Relaxed structures from a DFT study of these cases:
- TiCl4 adsorbed on a full inhibitor layer of acetic acid (bound by AcOH → C2H3O2* + ½ H2; 5.6 per nm²) on bare TiN(100)
- the reaction [C2H3O2]* + TiCl4 → Cl* + [C2H3O2]TiCl3* at a full inhibitor layer of acetic acid (bound by AcOH → C2H3O2* + ½ H2; 5.6 per nm²) on bare TiN(100)
- TiCl4 adsorbed on a full inhibitor layer of acetic acid (bound by AcOH → C2H3O2* + ½ H2; 5.6 per nm²), less one molecule per cell, on bare TiN(100)
- the reaction TiCl4 → TiCl3* + Cl* at a full inhibitor layer of acetic acid (bound by AcOH → C2H3O2* + ½ H2; 5.6 per nm²), less one molecule per cell, on bare TiN(100)

They can include metastable forms and reference structures, such as a clean host or a free molecule. Learned potentials proposed many of the starting structures, and made any amorphous part.

A slab (C20Cl4H30N80O20Ti81), relaxed in r2SCAN+rVV10 with the first 80 atoms held:
235
Lattice="13.3585 0 0 0 13.3585 0 0 0 30" pbc="T T F"
N 0 0 6
N 6.679 0 6
Ti 4.676 0.668 6
Ti 11.355 0.668 6
N 2.672 1.336 6
N 9.351 1.336 6
Ti 0.668 2.004 6
Ti 7.347 2.004 6
N 5.343 2.672 6
N 12.023 2.672 6
Ti 3.34 3.34 6
Ti 10.019 3.34 6
N 1.336 4.008 6
N 8.015 4.008 6
Ti 6.011 4.676 6
Ti 12.691 4.676 6
N 4.008 5.343 6
N 10.687 5.343 6
Ti 2.004 6.011 6
Ti 8.683 6.011 6
N 0 6.679 6
N 6.679 6.679 6
Ti 4.676 7.347 6
Ti 11.355 7.347 6
N 2.672 8.015 6
N 9.351 8.015 6
Ti 0.668 8.683 6
Ti 7.347 8.683 6
N 5.343 9.351 6
N 12.023 9.351 6
Ti 3.34 10.019 6
Ti 10.019 10.019 6
N 1.336 10.687 6
N 8.015 10.687 6
Ti 6.011 11.355 6
Ti 12.691 11.355 6
N 4.008 12.023 6
N 10.687 12.023 6
Ti 2.004 12.691 6
Ti 8.683 12.691 6
Ti 0 0 8.112
Ti 6.679 0 8.112
N 4.676 0.668 8.112
N 11.355 0.668 8.112
Ti 2.672 1.336 8.112
Ti 9.351 1.336 8.112
N 0.668 2.004 8.112
N 7.347 2.004 8.112
Ti 5.343 2.672 8.112
Ti 12.023 2.672 8.112
N 3.34 3.34 8.112
N 10.019 3.34 8.112
Ti 1.336 4.008 8.112
Ti 8.015 4.008 8.112
N 6.011 4.676 8.112
N 12.691 4.676 8.112
Ti 4.008 5.343 8.112
Ti 10.687 5.343 8.112
N 2.004 6.011 8.112
N 8.683 6.011 8.112
Ti 0 6.679 8.112
Ti 6.679 6.679 8.112
N 4.676 7.347 8.112
N 11.355 7.347 8.112
Ti 2.672 8.015 8.112
Ti 9.351 8.015 8.112
N 0.668 8.683 8.112
N 7.347 8.683 8.112
Ti 5.343 9.351 8.112
Ti 12.023 9.351 8.112
N 3.34 10.019 8.112
N 10.019 10.019 8.112
Ti 1.336 10.687 8.112
Ti 8.015 10.687 8.112
N 6.011 11.355 8.112
N 12.691 11.355 8.112
Ti 4.008 12.023 8.112
Ti 10.687 12.023 8.112
N 2.004 12.691 8.112
N 8.683 12.691 8.112
Ti 4.678 0.674 10.224
Ti 11.353 0.663 10.227
Ti 0.661 2.008 10.226
Ti 7.359 1.993 10.224
Ti 3.34 3.346 10.223
Ti 10.024 3.34 10.23
Ti 6.012 4.675 10.21
Ti 12.691 4.676 10.242
Ti 2 6.011 10.231
Ti 8.684 6.005 10.222
N 6.675 6.679 10.25
Ti 11.362 7.342 10.226
Ti 4.665 7.358 10.222
Ti 0.669 8.688 10.227
Ti 7.346 8.677 10.224
Ti 3.339 10.024 10.232
Ti 10.011 10.01 10.22
Ti 6.012 11.355 10.219
Ti 12.691 11.355 10.217
Ti 2.011 12.699 10.22
Ti 8.682 12.686 10.233
N 0.003 0 10.253
N 2.672 1.345 10.254
N 9.357 1.331 10.263
N 5.349 2.672 10.251
N 12.02 2.672 10.263
N 1.335 4.008 10.262
N 8.016 4.001 10.253
N 4.008 5.349 10.253
N 10.689 5.343 10.263
N 0.003 6.679 10.264
N 2.667 8.02 10.26
N 9.352 8.006 10.254
N 5.343 9.353 10.256
N 12.02 9.351 10.253
N 1.339 10.693 10.257
N 8.013 10.684 10.256
N 4.01 12.026 10.255
N 10.683 12.017 10.256
N 6.681 13.356 10.259
N 6.012 4.675 12.238
N 6.012 11.355 12.246
N 12.691 11.354 12.244
N 11.368 0.63 12.292
N 4.668 0.705 12.285
N 0.646 1.992 12.292
N 7.366 1.971 12.288
N 3.373 3.359 12.294
N 10.007 3.361 12.297
N 2.018 5.99 12.296
N 8.652 5.992 12.294
N 4.658 7.379 12.286
N 11.379 7.359 12.291
N 7.355 8.645 12.286
N 0.655 8.719 12.295
N 9.988 9.993 12.28
N 2.034 12.715 12.282
Ti 9.361 1.318 12.388
Ti 2.681 1.357 12.367
Ti 5.355 2.682 12.359
Ti 12.017 2.673 12.383
Ti 1.338 4.001 12.381
Ti 8.014 4.003 12.363
N 12.692 4.675 12.372
Ti 4.011 5.35 12.36
Ti 10.686 5.349 12.387
Ti 0.01 6.68 12.384
Ti 6.668 6.671 12.358
Ti 2.664 8.036 12.378
Ti 9.342 7.992 12.367
Ti 5.34 9.356 12.372
Ti 12.025 9.357 12.363
N 3.341 10.031 12.363
Ti 1.341 10.706 12.373
Ti 8.011 10.669 12.373
Ti 4.01 12.035 12.367
Ti 10.683 12.005 12.373
N 8.681 12.679 12.363
Ti 0.001 13.352 12.364
Ti 6.682 13.351 12.377
O 9.708 1.467 14.389
O 2.548 1.677 14.385
O 11.719 2.463 14.377
O 5.697 2.805 14.379
O 1.531 3.681 14.386
O 7.709 3.802 14.369
O 4.321 5.539 14.372
O 10.501 5.681 14.383
O 6.332 6.54 14.372
O 0.325 6.876 14.388
O 9.484 7.683 14.386
O 2.337 7.875 14.384
O 5.689 9.489 14.378
O 11.816 9.642 14.366
O 7.715 10.456 14.374
O 1.196 11.05 14.378
O 10.809 11.648 14.368
O 4.289 12.256 14.368
O 0.187 13.055 14.369
O 6.311 13.231 14.385
C 11.215 10.596 14.945
C 10.737 1.926 14.969
C 2.058 2.689 14.968
C 6.75 3.215 14.951
C 5.292 6.109 14.95
C 10.002 6.685 14.969
C 1.328 7.385 14.969
C 6.728 9.92 14.96
C 0.737 12.077 14.957
C 5.253 12.833 14.954
C 6.896 2.957 16.419
C 5.182 6.321 16.43
C 6.813 9.771 16.447
C 10.929 10.467 16.404
C 0.879 12.152 16.447
C 5.103 13.086 16.422
H 4.56 0.672 16.522
C 10.788 1.831 16.462
H 7.456 2.022 16.524
C 2.143 2.736 16.464
C 10.043 6.68 16.467
C 1.335 7.38 16.467
H 9.872 10.204 16.499
H 4.641 7.261 16.577
H 3.109 3.181 16.724
H 7.418 8.883 16.652
H 1.902 12.477 16.655
H 10.482 0.833 16.776
H 11.781 2.071 16.831
H 9.558 5.774 16.836
H 1.775 6.433 16.793
H 11.088 6.634 16.78
H 1.944 8.197 16.849
H 2.105 1.734 16.885
H 10.065 2.536 16.88
H 5.927 2.833 16.898
H 1.353 3.362 16.872
H 7.47 3.751 16.895
H 4.605 5.523 16.894
H 6.165 6.414 16.887
H 0.32 7.432 16.854
H 9.571 7.564 16.886
H 5.827 9.63 16.883
H 11.532 9.69 16.867
H 7.32 10.627 16.891
H 0.747 11.168 16.895
H 11.073 11.424 16.905
H 4.51 12.3 16.887
H 0.183 12.87 16.873
H 6.07 13.185 16.908
Cl 8.435 12.921 18.286
Cl 9.276 9.642 19.492
Cl 11.722 12.329 19.604
Ti 9.583 11.809 19.828
Cl 8.868 12.375 21.822

A slab (C20Cl4H30N80O20Ti81), relaxed in r2SCAN+rVV10 with the first 80 atoms held:
235
Lattice="13.3585 0 0 0 13.3585 0 0 0 30" pbc="T T F"
N 0 0 6
N 6.679 0 6
Ti 4.676 0.668 6
Ti 11.355 0.668 6
N 2.672 1.336 6
N 9.351 1.336 6
Ti 0.668 2.004 6
Ti 7.347 2.004 6
N 5.343 2.672 6
N 12.023 2.672 6
Ti 3.34 3.34 6
Ti 10.019 3.34 6
N 1.336 4.008 6
N 8.015 4.008 6
Ti 6.011 4.676 6
Ti 12.691 4.676 6
N 4.008 5.343 6
N 10.687 5.343 6
Ti 2.004 6.011 6
Ti 8.683 6.011 6
N 0 6.679 6
N 6.679 6.679 6
Ti 4.676 7.347 6
Ti 11.355 7.347 6
N 2.672 8.015 6
N 9.351 8.015 6
Ti 0.668 8.683 6
Ti 7.347 8.683 6
N 5.343 9.351 6
N 12.023 9.351 6
Ti 3.34 10.019 6
Ti 10.019 10.019 6
N 1.336 10.687 6
N 8.015 10.687 6
Ti 6.011 11.355 6
Ti 12.691 11.355 6
N 4.008 12.023 6
N 10.687 12.023 6
Ti 2.004 12.691 6
Ti 8.683 12.691 6
Ti 0 0 8.112
Ti 6.679 0 8.112
N 4.676 0.668 8.112
N 11.355 0.668 8.112
Ti 2.672 1.336 8.112
Ti 9.351 1.336 8.112
N 0.668 2.004 8.112
N 7.347 2.004 8.112
Ti 5.343 2.672 8.112
Ti 12.023 2.672 8.112
N 3.34 3.34 8.112
N 10.019 3.34 8.112
Ti 1.336 4.008 8.112
Ti 8.015 4.008 8.112
N 6.011 4.676 8.112
N 12.691 4.676 8.112
Ti 4.008 5.343 8.112
Ti 10.687 5.343 8.112
N 2.004 6.011 8.112
N 8.683 6.011 8.112
Ti 0 6.679 8.112
Ti 6.679 6.679 8.112
N 4.676 7.347 8.112
N 11.355 7.347 8.112
Ti 2.672 8.015 8.112
Ti 9.351 8.015 8.112
N 0.668 8.683 8.112
N 7.347 8.683 8.112
Ti 5.343 9.351 8.112
Ti 12.023 9.351 8.112
N 3.34 10.019 8.112
N 10.019 10.019 8.112
Ti 1.336 10.687 8.112
Ti 8.015 10.687 8.112
N 6.011 11.355 8.112
N 12.691 11.355 8.112
Ti 4.008 12.023 8.112
Ti 10.687 12.023 8.112
N 2.004 12.691 8.112
N 8.683 12.691 8.112
Ti 4.678 0.673 10.224
Ti 11.351 0.66 10.23
Ti 0.661 2.007 10.223
Ti 7.359 1.992 10.226
Ti 3.34 3.345 10.221
Ti 10.022 3.339 10.229
Ti 6.012 4.675 10.208
Ti 12.692 4.677 10.237
Ti 2.001 6.012 10.226
Ti 8.682 6.005 10.221
Ti 11.361 7.343 10.222
Ti 4.665 7.357 10.221
Ti 0.67 8.688 10.225
Ti 7.345 8.679 10.223
N 12.02 9.35 10.249
Ti 3.34 10.024 10.232
Ti 10.01 10.013 10.222
Ti 6.013 11.356 10.219
Ti 12.689 11.356 10.218
Ti 2.01 12.699 10.22
Ti 8.684 12.686 10.241
N 0.001 0 10.255
N 2.671 1.344 10.255
N 9.356 1.33 10.268
N 5.348 2.671 10.251
N 12.021 2.671 10.26
N 1.335 4.008 10.26
N 8.016 4.002 10.254
N 4.007 5.349 10.251
N 10.688 5.342 10.26
N 0.003 6.68 10.261
N 6.675 6.679 10.25
N 2.668 8.02 10.259
N 9.351 8.007 10.254
N 5.342 9.354 10.256
N 1.339 10.692 10.257
N 8.013 10.684 10.258
N 4.009 12.026 10.254
N 10.683 12.017 10.264
N 6.682 13.357 10.262
N 6.011 4.676 12.235
N 6.01 11.355 12.246
N 12.692 11.353 12.245
N 11.367 0.631 12.303
N 4.665 0.706 12.284
N 0.645 1.992 12.289
N 7.365 1.973 12.288
N 3.371 3.359 12.293
N 10.007 3.365 12.285
N 2.017 5.99 12.294
N 8.651 5.992 12.292
N 4.657 7.379 12.284
N 11.378 7.356 12.287
N 7.354 8.645 12.285
N 0.657 8.717 12.289
N 9.989 9.991 12.282
N 2.032 12.714 12.279
Ti 9.367 1.318 12.395
Ti 2.679 1.36 12.368
Ti 5.352 2.68 12.359
Ti 12.025 2.672 12.376
Ti 1.34 4.006 12.378
Ti 8.009 4.003 12.363
N 12.693 4.679 12.362
Ti 4.011 5.349 12.358
Ti 10.686 5.351 12.379
Ti 0.009 6.677 12.381
Ti 6.668 6.672 12.358
Ti 2.663 8.033 12.378
Ti 9.342 7.992 12.365
Ti 12.026 9.35 12.354
Ti 5.338 9.357 12.373
N 3.34 10.031 12.361
Ti 1.34 10.705 12.372
Ti 8.009 10.671 12.376
Ti 4.008 12.035 12.365
Ti 10.684 11.998 12.39
N 8.683 12.68 12.38
Ti 6.681 13.353 12.383
Ti 13.357 13.351 12.367
O 9.69 1.59 14.396
O 2.523 1.674 14.39
O 11.715 2.552 14.363
O 5.683 2.816 14.369
O 1.505 3.677 14.377
O 7.69 3.822 14.375
O 4.317 5.546 14.366
O 10.492 5.668 14.384
O 6.328 6.543 14.375
O 0.316 6.882 14.38
O 9.475 7.671 14.384
O 2.325 7.886 14.387
O 5.684 9.483 14.377
O 11.848 9.607 14.353
O 7.713 10.443 14.377
O 1.205 11.055 14.382
O 10.833 11.607 14.392
O 4.274 12.256 14.364
O 0.201 13.062 14.371
O 6.293 13.235 14.388
C 5.281 6.122 14.947
C 10.66 2.174 14.958
C 1.979 2.663 14.966
C 6.716 3.257 14.954
C 9.963 6.659 14.967
C 1.295 7.431 14.964
C 6.732 9.893 14.959
C 11.271 10.562 14.955
C 0.777 12.097 14.957
C 5.233 12.838 14.954
C 10.595 2.46 16.426
C 6.798 3.063 16.436
C 5.155 6.356 16.423
C 6.833 9.686 16.438
C 11.086 10.426 16.435
C 0.995 12.225 16.433
C 5.071 13.108 16.418
H 4.656 0.757 16.505
C 1.838 2.615 16.457
C 9.891 6.606 16.463
H 4.751 7.364 16.546
C 1.199 7.595 16.45
H 7.186 2.054 16.609
H 10.964 3.471 16.599
H 0.65 8.522 16.635
H 7.335 8.727 16.595
H 10.022 10.261 16.621
H 1.883 12.849 16.566
H 0.878 2.139 16.676
H 9.119 5.882 16.736
Cl 8.724 12.919 16.72
H 9.586 2.341 16.808
H 11.658 9.585 16.82
H 11.257 1.766 16.95
H 2.627 2.018 16.908
H 5.811 3.124 16.891
H 1.819 3.621 16.87
H 7.483 3.775 16.892
H 4.465 5.646 16.872
H 10.837 6.245 16.866
H 6.129 6.322 16.907
H 0.638 6.773 16.889
H 9.64 7.577 16.881
H 2.186 7.686 16.898
H 5.845 9.635 16.892
H 7.435 10.467 16.896
H 1.18 11.255 16.888
H 11.361 11.35 16.941
H 4.375 12.401 16.864
H 0.155 12.731 16.908
H 6.033 13.093 16.925
Ti 9.124 13.001 18.877
Cl 11.309 13.225 19.211
Cl 8.022 1.38 19.683
Cl 8.412 11.102 19.754

A slab (C20Cl4H30N80O20Ti81, net moment 0.5 μB), relaxed in r2SCAN+rVV10 with the first 80 atoms held:
235
Lattice="13.3585 0 0 0 13.3585 0 0 0 30" pbc="T T F"
N 0 0 6
N 6.679 0 6
Ti 4.676 0.668 6
Ti 11.355 0.668 6
N 2.672 1.336 6
N 9.351 1.336 6
Ti 0.668 2.004 6
Ti 7.347 2.004 6
N 5.343 2.672 6
N 12.023 2.672 6
Ti 3.34 3.34 6
Ti 10.019 3.34 6
N 1.336 4.008 6
N 8.015 4.008 6
Ti 6.011 4.676 6
Ti 12.691 4.676 6
N 4.008 5.343 6
N 10.687 5.343 6
Ti 2.004 6.011 6
Ti 8.683 6.011 6
N 0 6.679 6
N 6.679 6.679 6
Ti 4.676 7.347 6
Ti 11.355 7.347 6
N 2.672 8.015 6
N 9.351 8.015 6
Ti 0.668 8.683 6
Ti 7.347 8.683 6
N 5.343 9.351 6
N 12.023 9.351 6
Ti 3.34 10.019 6
Ti 10.019 10.019 6
N 1.336 10.687 6
N 8.015 10.687 6
Ti 6.011 11.355 6
Ti 12.691 11.355 6
N 4.008 12.023 6
N 10.687 12.023 6
Ti 2.004 12.691 6
Ti 8.683 12.691 6
Ti 0 0 8.112
Ti 6.679 0 8.112
N 4.676 0.668 8.112
N 11.355 0.668 8.112
Ti 2.672 1.336 8.112
Ti 9.351 1.336 8.112
N 0.668 2.004 8.112
N 7.347 2.004 8.112
Ti 5.343 2.672 8.112
Ti 12.023 2.672 8.112
N 3.34 3.34 8.112
N 10.019 3.34 8.112
Ti 1.336 4.008 8.112
Ti 8.015 4.008 8.112
N 6.011 4.676 8.112
N 12.691 4.676 8.112
Ti 4.008 5.343 8.112
Ti 10.687 5.343 8.112
N 2.004 6.011 8.112
N 8.683 6.011 8.112
Ti 0 6.679 8.112
Ti 6.679 6.679 8.112
N 4.676 7.347 8.112
N 11.355 7.347 8.112
Ti 2.672 8.015 8.112
Ti 9.351 8.015 8.112
N 0.668 8.683 8.112
N 7.347 8.683 8.112
Ti 5.343 9.351 8.112
Ti 12.023 9.351 8.112
N 3.34 10.019 8.112
N 10.019 10.019 8.112
Ti 1.336 10.687 8.112
Ti 8.015 10.687 8.112
N 6.011 11.355 8.112
N 12.691 11.355 8.112
Ti 4.008 12.023 8.112
Ti 10.687 12.023 8.112
N 2.004 12.691 8.112
N 8.683 12.691 8.112
Ti 4.678 0.674 10.223
Ti 11.353 0.663 10.226
Ti 0.661 2.008 10.225
Ti 7.358 1.993 10.223
Ti 3.34 3.346 10.222
Ti 10.023 3.34 10.229
Ti 6.012 4.675 10.209
Ti 12.69 4.676 10.241
Ti 2 6.011 10.229
Ti 8.684 6.005 10.222
Ti 11.362 7.342 10.225
Ti 4.665 7.357 10.222
Ti 0.669 8.688 10.227
Ti 7.345 8.678 10.222
Ti 3.339 10.024 10.232
Ti 10.011 10.011 10.219
Ti 6.012 11.355 10.218
Ti 12.691 11.355 10.216
Ti 2.01 12.699 10.219
Ti 8.682 12.686 10.232
N 0.002 0.001 10.254
N 2.671 1.344 10.255
N 9.355 1.331 10.264
N 5.348 2.672 10.252
N 12.02 2.672 10.263
N 1.334 4.008 10.262
N 8.016 4.002 10.254
N 4.006 5.349 10.254
N 10.689 5.343 10.264
N 0.002 6.679 10.264
N 6.675 6.679 10.25
N 2.667 8.02 10.26
N 9.351 8.007 10.255
N 5.342 9.353 10.258
N 12.021 9.35 10.254
N 1.339 10.692 10.257
N 8.013 10.684 10.256
N 4.009 12.026 10.255
N 10.683 12.017 10.256
N 6.681 13.357 10.26
N 6.011 4.675 12.236
N 6.011 11.355 12.244
N 12.691 11.355 12.242
N 11.367 0.631 12.29
N 4.667 0.705 12.283
N 0.645 1.992 12.29
N 7.365 1.972 12.286
N 3.372 3.359 12.293
N 10.007 3.362 12.294
N 2.017 5.991 12.293
N 8.652 5.992 12.292
N 4.658 7.378 12.285
N 11.378 7.359 12.289
N 7.355 8.646 12.284
N 0.655 8.719 12.294
N 9.987 9.994 12.276
N 2.032 12.715 12.28
Ti 9.36 1.319 12.39
Ti 2.68 1.357 12.369
Ti 5.354 2.682 12.361
Ti 12.016 2.673 12.385
Ti 1.337 4.002 12.381
Ti 8.013 4.003 12.364
N 12.691 4.676 12.371
Ti 4.01 5.35 12.363
Ti 10.686 5.349 12.388
Ti 0.009 6.68 12.386
Ti 6.668 6.671 12.359
Ti 2.663 8.035 12.38
Ti 9.341 7.993 12.368
Ti 5.34 9.356 12.376
Ti 12.024 9.357 12.364
N 3.34 10.031 12.362
Ti 1.34 10.706 12.375
Ti 8.01 10.67 12.374
Ti 4.009 12.035 12.368
Ti 10.682 12.006 12.373
N 8.68 12.68 12.362
Ti 0.001 13.353 12.366
Ti 6.681 13.351 12.38
O 9.706 1.471 14.385
O 2.545 1.678 14.384
O 11.717 2.464 14.376
O 5.697 2.805 14.378
O 1.529 3.682 14.383
O 7.708 3.802 14.368
O 4.322 5.54 14.372
O 10.501 5.682 14.382
O 6.332 6.54 14.37
O 0.326 6.875 14.386
O 9.483 7.683 14.383
O 2.338 7.873 14.383
O 5.691 9.49 14.378
O 11.814 9.644 14.361
O 7.716 10.456 14.37
O 1.194 11.05 14.375
O 10.807 11.649 14.362
O 4.287 12.256 14.363
O 0.187 13.054 14.368
O 6.308 13.229 14.384
C 11.215 10.599 14.943
C 10.736 1.926 14.969
C 2.057 2.692 14.967
C 6.75 3.214 14.952
C 5.293 6.111 14.95
C 9.997 6.685 14.969
C 1.329 7.382 14.97
C 6.731 9.921 14.96
C 0.736 12.076 14.958
C 5.25 12.831 14.953
C 6.898 2.954 16.419
C 5.184 6.326 16.429
C 6.821 9.773 16.447
C 10.935 10.473 16.401
C 0.876 12.147 16.447
C 5.097 13.081 16.42
H 4.546 0.663 16.522
C 10.785 1.829 16.46
H 7.453 2.016 16.524
C 2.142 2.74 16.463
C 10.031 6.677 16.467
C 1.337 7.372 16.468
H 9.878 10.211 16.503
H 4.644 7.266 16.574
H 3.109 3.181 16.722
H 7.425 8.885 16.653
H 1.898 12.473 16.659
H 10.482 0.83 16.775
H 11.776 2.073 16.832
H 9.537 5.774 16.829
H 1.775 6.423 16.791
H 11.073 6.621 16.789
H 2.1 1.738 16.884
H 10.058 2.529 16.88
H 5.93 2.833 16.9
H 1.354 3.369 16.871
H 7.476 3.744 16.894
H 4.606 5.53 16.895
H 6.167 6.42 16.886
H 0.322 7.426 16.855
H 9.562 7.563 16.886
H 1.949 8.185 16.852
H 5.836 9.633 16.887
H 11.538 9.696 16.864
H 7.33 10.629 16.888
H 0.744 11.162 16.892
H 11.081 11.429 16.902
H 4.508 12.291 16.882
H 0.178 12.862 16.876
H 6.062 13.184 16.908
Cl 8.385 12.937 18.259
Cl 9.308 9.633 19.448
Cl 11.714 12.318 19.55
Ti 9.558 11.819 19.801
Cl 8.797 12.422 21.777

A slab (C20Cl4H30N80O20Ti81), relaxed in r2SCAN+rVV10 with the first 80 atoms held:
235
Lattice="13.3585 0 0 0 13.3585 0 0 0 30" pbc="T T F"
N 0 0 6
N 6.679 0 6
Ti 4.676 0.668 6
Ti 11.355 0.668 6
N 2.672 1.336 6
N 9.351 1.336 6
Ti 0.668 2.004 6
Ti 7.347 2.004 6
N 5.343 2.672 6
N 12.023 2.672 6
Ti 3.34 3.34 6
Ti 10.019 3.34 6
N 1.336 4.008 6
N 8.015 4.008 6
Ti 6.011 4.676 6
Ti 12.691 4.676 6
N 4.008 5.343 6
N 10.687 5.343 6
Ti 2.004 6.011 6
Ti 8.683 6.011 6
N 0 6.679 6
N 6.679 6.679 6
Ti 4.676 7.347 6
Ti 11.355 7.347 6
N 2.672 8.015 6
N 9.351 8.015 6
Ti 0.668 8.683 6
Ti 7.347 8.683 6
N 5.343 9.351 6
N 12.023 9.351 6
Ti 3.34 10.019 6
Ti 10.019 10.019 6
N 1.336 10.687 6
N 8.015 10.687 6
Ti 6.011 11.355 6
Ti 12.691 11.355 6
N 4.008 12.023 6
N 10.687 12.023 6
Ti 2.004 12.691 6
Ti 8.683 12.691 6
Ti 0 0 8.112
Ti 6.679 0 8.112
N 4.676 0.668 8.112
N 11.355 0.668 8.112
Ti 2.672 1.336 8.112
Ti 9.351 1.336 8.112
N 0.668 2.004 8.112
N 7.347 2.004 8.112
Ti 5.343 2.672 8.112
Ti 12.023 2.672 8.112
N 3.34 3.34 8.112
N 10.019 3.34 8.112
Ti 1.336 4.008 8.112
Ti 8.015 4.008 8.112
N 6.011 4.676 8.112
N 12.691 4.676 8.112
Ti 4.008 5.343 8.112
Ti 10.687 5.343 8.112
N 2.004 6.011 8.112
N 8.683 6.011 8.112
Ti 0 6.679 8.112
Ti 6.679 6.679 8.112
N 4.676 7.347 8.112
N 11.355 7.347 8.112
Ti 2.672 8.015 8.112
Ti 9.351 8.015 8.112
N 0.668 8.683 8.112
N 7.347 8.683 8.112
Ti 5.343 9.351 8.112
Ti 12.023 9.351 8.112
N 3.34 10.019 8.112
N 10.019 10.019 8.112
Ti 1.336 10.687 8.112
Ti 8.015 10.687 8.112
N 6.011 11.355 8.112
N 12.691 11.355 8.112
Ti 4.008 12.023 8.112
Ti 10.687 12.023 8.112
N 2.004 12.691 8.112
N 8.683 12.691 8.112
N 6.682 -0.001 10.243
Ti 4.672 0.668 10.231
Ti 11.357 0.664 10.228
Ti 0.656 2.005 10.234
Ti 7.354 1.998 10.212
Ti 3.334 3.344 10.239
Ti 10.019 3.341 10.219
N 8.013 4.003 10.25
Ti 6.006 4.672 10.206
Ti 12.693 4.672 10.233
Ti 2.001 6.012 10.222
Ti 8.681 6.004 10.215
N 6.674 6.678 10.243
Ti 11.362 7.348 10.219
Ti 4.663 7.356 10.222
Ti 0.674 8.696 10.23
Ti 7.351 8.678 10.215
Ti 3.339 10.029 10.245
Ti 10.021 10.012 10.215
Ti 6.009 11.354 10.213
Ti 12.7 11.359 10.237
Ti 8.69 12.684 10.221
N 0.002 0.001 10.262
N 2.667 1.339 10.274
N 9.356 1.332 10.255
N 5.341 2.668 10.25
N 12.018 2.673 10.263
N 1.334 4.007 10.256
N 4.005 5.346 10.254
N 10.688 5.345 10.255
N 0.002 6.681 10.255
N 2.668 8.021 10.267
N 9.354 8.007 10.25
N 5.342 9.351 10.256
N 12.027 9.354 10.258
N 1.342 10.695 10.267
N 8.016 10.683 10.251
N 4.008 12.028 10.269
N 10.689 12.017 10.259
Ti 2.006 12.693 10.255
N 6.009 4.674 12.231
N 6.031 11.35 12.229
Ti 6.708 0.013 12.346
N 11.346 0.648 12.281
N 4.665 0.697 12.307
Ti 2.65 1.347 12.335
N 0.643 2.01 12.309
N 7.363 1.978 12.27
N 3.361 3.342 12.335
N 9.989 3.369 12.263
N 2.017 5.996 12.271
N 8.651 5.992 12.282
Ti 6.681 6.673 12.34
N 4.662 7.376 12.285
N 11.377 7.358 12.286
N 7.361 8.645 12.271
N 0.658 8.707 12.289
N 9.992 9.988 12.261
N 12.703 11.362 12.292
N 8.69 12.681 12.345
Ti 13.345 0.006 12.366
Ti 9.368 1.317 12.385
Ti 5.334 2.669 12.356
Ti 12.011 2.69 12.389
Ti 1.328 4.001 12.377
Ti 7.999 3.996 12.358
N 12.683 4.682 12.35
Ti 4.019 5.351 12.36
Ti 10.677 5.352 12.369
Ti 13.352 6.677 12.368
Ti 2.653 8.016 12.389
Ti 9.352 7.997 12.36
Ti 5.337 9.346 12.368
Ti 12.039 9.361 12.378
N 3.363 10.02 12.359
Ti 1.361 10.719 12.399
Ti 8.004 10.671 12.359
Ti 10.672 11.999 12.383
Ti 4.049 12.051 12.391
N 2.018 12.709 12.37
O 0.285 6.814 14.347
O 6.501 13.242 14.33
O 9.645 1.559 14.365
O 11.571 2.701 14.351
O 5.682 2.78 14.355
O 7.683 3.794 14.385
O 1.561 3.866 14.374
O 4.377 5.577 14.364
O 10.484 5.663 14.369
O 6.401 6.542 14.358
O 2.324 7.748 14.415
O 9.478 7.671 14.38
O 5.726 9.401 14.387
O 11.817 9.643 14.37
O 7.732 10.406 14.366
O 1.482 10.63 14.431
O 10.697 11.584 14.352
O 4.574 12.11 14.379
Cl 13.017 0.096 14.816
O 2.268 1.805 14.881
C 10.544 2.254 14.936
C 6.724 3.188 14.948
C 5.36 6.121 14.942
C 6.814 9.747 14.936
C 11.196 10.586 14.949
C 5.596 12.595 14.938
C 9.97 6.656 14.958
C 1.315 7.218 14.963
C 2.206 3.077 15.108
C 2.076 11.156 15.396
O 2.245 12.416 15.494
H 4.044 3.586 15.888
H 3.46 9.704 16.001
C 3.006 3.675 16.213
H 2.75 4.722 16.317
H 7.504 8.313 16.275
C 7.058 9.308 16.346
Ti 1.454 0.517 16.442
C 10.333 2.61 16.368
C 6.828 2.894 16.414
H 9.576 3.398 16.379
C 5.278 6.315 16.428
C 11.052 10.543 16.432
C 5.796 12.415 16.407
H 7.448 1.997 16.51
C 9.912 6.599 16.456
C 1.282 7.039 16.451
C 2.656 10.287 16.462
H 4.715 7.236 16.599
H 6.851 12.225 16.602
H 0.927 6.033 16.677
H 9.034 6.007 16.732
H 10.022 10.78 16.698
H 5.851 2.683 16.844
H 11.25 2.978 16.814
H 10.792 6.09 16.845
H 1.897 9.591 16.812
H 11.35 9.575 16.829
H 7.764 9.967 16.845
H 5.164 11.627 16.805
H 9.947 1.754 16.92
H 7.326 3.703 16.945
H 4.742 5.5 16.905
H 6.269 6.432 16.86
H 2.253 7.22 16.905
H 9.811 7.595 16.882
H 0.55 7.737 16.865
H 6.129 9.235 16.906
H 11.69 11.322 16.858
H 5.519 13.346 16.903
H 2.894 3.137 17.147
Cl 0.298 2.318 17.245
H 3.024 10.884 17.292
Cl 3.263 0.791 17.813
Cl 0.433 12.436 17.88
